Relaxed structures: Fe(110) on HfN(001) (rock salt structure)

The metal film is strained to fit the substrate, and the learned potential PET-MAD placed it. DFT then relaxed the substrate's upper half and the film's two nearest planes, with the rest of the film rigid.

The substrate's slab alone (20 Hf and 20 N atoms), relaxed in r2SCAN+rVV10:
40
Lattice="3.1926 6.3852 0 -6.3852 3.1926 0 0 0 25.819" pbc="T T F"
N -1.596 1.596 5.5
N -4.789 4.788 5.5
N -1.596 4.788 5.5
N 1.596 4.788 5.5
N -1.596 7.981 5.5
Hf 0 0 5.663
Hf -3.192 3.192 5.663
Hf 0 3.192 5.663
Hf -3.192 6.385 5.663
Hf 0 6.385 5.663
N 0 0 7.816
Hf -1.596 1.596 7.816
N -3.193 3.193 7.816
N 0 3.193 7.816
Hf -4.789 4.789 7.816
Hf -1.596 4.789 7.816
Hf 1.596 4.789 7.816
N -3.193 6.385 7.816
N 0 6.385 7.816
Hf -1.596 7.981 7.816
Hf 0 0 10.057
N -1.596 1.596 10.102
Hf -3.193 3.192 10.057
Hf 0 3.192 10.057
N -4.789 4.789 10.102
N -1.596 4.789 10.102
N 1.596 4.789 10.102
Hf -3.193 6.385 10.057
Hf 0 6.385 10.057
N -1.596 7.981 10.102
Hf -1.596 1.596 12.238
Hf -4.789 4.788 12.238
Hf -1.596 4.788 12.238
Hf 1.596 4.788 12.238
Hf -1.596 7.981 12.238
N 0 0 12.389
N -3.192 3.192 12.389
N 0 3.192 12.389
N -3.192 6.385 12.389
N 0 6.385 12.389

The strained film alone (36 Fe atoms), relaxed in r2SCAN+rVV10:
36
Lattice="3.1926 6.3852 0 -6.3852 3.1926 0 0 0 25.819" pbc="T T F"
Fe -1.544 0.961 14.61
Fe -3.672 2.026 14.61
Fe 0.94 2.38 14.61
Fe -5.8 3.09 14.61
Fe -1.189 3.445 14.61
Fe -3.317 4.509 14.61
Fe 1.294 4.864 14.61
Fe -0.834 5.928 14.61
Fe -2.962 6.992 14.61
Fe -0.303 1.667 16.617
Fe -2.431 2.731 16.617
Fe -4.56 3.795 16.617
Fe 0.052 4.15 16.617
Fe -2.076 5.214 16.617
Fe 2.535 5.569 16.617
Fe -4.205 6.278 16.617
Fe 0.407 6.633 16.617
Fe -1.722 7.697 16.617
Fe -1.557 0.97 18.653
Fe -3.685 2.035 18.653
Fe 0.927 2.389 18.653
Fe -5.813 3.099 18.653
Fe -1.202 3.454 18.653
Fe -3.33 4.518 18.653
Fe 1.281 4.873 18.653
Fe -0.847 5.937 18.653
Fe -2.976 7.001 18.653
Fe -0.315 1.68 20.672
Fe -2.443 2.744 20.672
Fe -4.572 3.808 20.672
Fe 0.04 4.163 20.672
Fe -2.089 5.227 20.672
Fe 2.523 5.582 20.672
Fe -4.217 6.291 20.672
Fe 0.394 6.646 20.672
Fe -1.734 7.71 20.672
